Relaxed structures: CuIn4AlSe8

In CuIn4AlSe8, one Se atom in 16 (next to 1 Cu and 2 In) was replaced by S or Sb. All runs used one cell of 28 atoms, in which the atoms and the lattice relaxed.

S substituting for Se (next to 1 Cu and 2 In) in CuIn4AlSe8 (P-42m), 1 in 16, relaxed in r2SCAN:
28
Lattice="-5.8076 5.8076 0 -5.8328 -5.8328 -0.0124 5.8321 0.0245 11.287" pbc="T T T"
Cu 0.001 0.001 0.01
Se -4.342 -1.456 1.218
Se -7.264 1.466 1.218
Se -1.476 1.484 1.23
Se -4.324 4.332 1.23
In -5.822 -2.907 2.738
In -8.715 -0.014 2.738
In -2.906 0.005 2.767
In -5.803 2.901 2.767
Se -4.387 -4.387 4.422
Se -7.247 -1.439 4.439
Se -1.435 -1.435 4.453
Se -4.373 1.434 4.466
Al -2.917 -2.917 5.636
Al -2.89 2.917 5.651
Se 1.436 -1.415 6.845
Se -1.415 1.436 6.845
Se -1.454 -4.392 6.852
Se -4.392 -1.454 6.852
In -0.004 -2.903 8.513
In -2.903 -0.004 8.513
In 2.89 0.023 8.554
In 0.023 2.89 8.554
S 1.409 1.409 9.951
Se -4.334 1.474 10.047
Se -1.46 -1.46 10.055
Se -1.455 4.353 10.073
Cu 0.064 0.064 11.212

S substituting for Se (next to 1 Cu and 2 In) in CuIn4AlSe8 (P-42m), 1 in 16, relaxed in PBEsol:
28
Lattice="-5.749 5.749 0 -5.7758 -5.7758 -0.0126 5.7747 0.0257 11.1208" pbc="T T T"
Cu -5.772 -5.772 -0.001
Se -4.271 -1.47 1.142
Se -7.219 1.478 1.142
Se -1.487 1.498 1.154
Se -4.251 4.262 1.154
In -5.764 -2.879 2.686
In -8.628 -0.015 2.686
In -2.877 0.006 2.713
In -5.743 2.872 2.713
Se -4.378 -4.378 4.379
Se -7.14 -1.391 4.397
Se -1.385 -1.385 4.41
Se -4.365 1.384 4.424
Al -2.887 -2.887 5.552
Al -2.861 2.888 5.567
Se -1.405 -4.383 6.728
Se -4.383 -1.405 6.728
Se 1.387 -1.365 6.72
Se -1.365 1.387 6.72
In -0.003 -2.873 8.399
In -2.873 -0.003 8.399
In 2.862 0.024 8.44
In 0.024 2.862 8.44
S 1.413 1.413 9.86
Se -1.474 -1.474 9.965
Se -4.261 1.488 9.957
Se -1.462 4.287 9.985
Cu 0.054 0.054 11.051

Sb substituting for Se (next to 1 Cu and 2 In) in CuIn4AlSe8 (P-42m), 1 in 16, spin-polarized, relaxed in r2SCAN:
28
Lattice="-5.9273 5.9273 0 -5.7905 -5.7905 0.0442 5.8169 -0.1104 11.3777" pbc="T T T"
Cu -5.969 -0.042 0.23
Se -4.391 -1.509 1.31
Se -1.471 1.44 1.256
Se -7.436 1.536 1.31
Se -4.487 4.456 1.256
In -2.942 0.007 2.808
In -5.92 2.985 2.808
In -5.85 -2.915 2.901
In -8.842 0.077 2.901
Se -4.456 1.471 4.438
Se -7.307 -1.38 4.517
Se -1.433 -1.433 4.465
Se -4.384 -4.384 4.572
Al -2.888 -2.888 5.73
Al -2.992 2.935 5.684
Se -1.399 -4.392 6.872
Se 1.472 -1.502 6.863
Se -4.392 -1.399 6.872
Se -1.502 1.472 6.863
In 0.063 -2.964 8.557
In 2.912 -0.006 8.587
In -2.964 0.063 8.557
In -0.006 2.912 8.587
Se -1.562 4.365 10.023
Se -1.456 -1.456 10.052
Se -4.431 1.497 10.125
Sb 1.478 1.478 10.423
Cu -5.913 0.015 11.362

Sb substituting for Se (next to 1 Cu and 2 In) in CuIn4AlSe8 (P-42m), 1 in 16, spin-polarized, relaxed in PBEsol:
28
Lattice="-5.8676 5.8676 0 -5.723 -5.723 0.0404 5.7568 -0.1108 11.1892" pbc="T T T"
Cu -5.909 -0.041 0.24
Se -4.31 -1.511 1.211
Se -1.483 1.449 1.164
Se -7.379 1.557 1.211
Se -4.419 4.385 1.164
In -2.911 0.01 2.749
In -5.858 2.957 2.749
In -5.78 -2.876 2.83
In -8.744 0.087 2.83
Se -1.375 -1.375 4.412
Se -4.441 1.426 4.391
Se -4.368 -4.368 4.517
Se -7.186 -1.318 4.456
Al -2.853 -2.853 5.634
Al -2.955 2.913 5.596
Se -1.345 -4.381 6.729
Se 1.427 -1.442 6.731
Se -4.381 -1.345 6.729
Se -1.442 1.427 6.731
In 0.063 -2.931 8.426
In -2.931 0.063 8.426
In 2.88 0.012 8.471
In 0.012 2.88 8.471
Se -1.488 -1.488 9.942
Se -1.595 4.273 9.91
Se -4.363 1.505 10.016
Sb 1.524 1.524 10.346
Cu -0.136 5.731 11.115
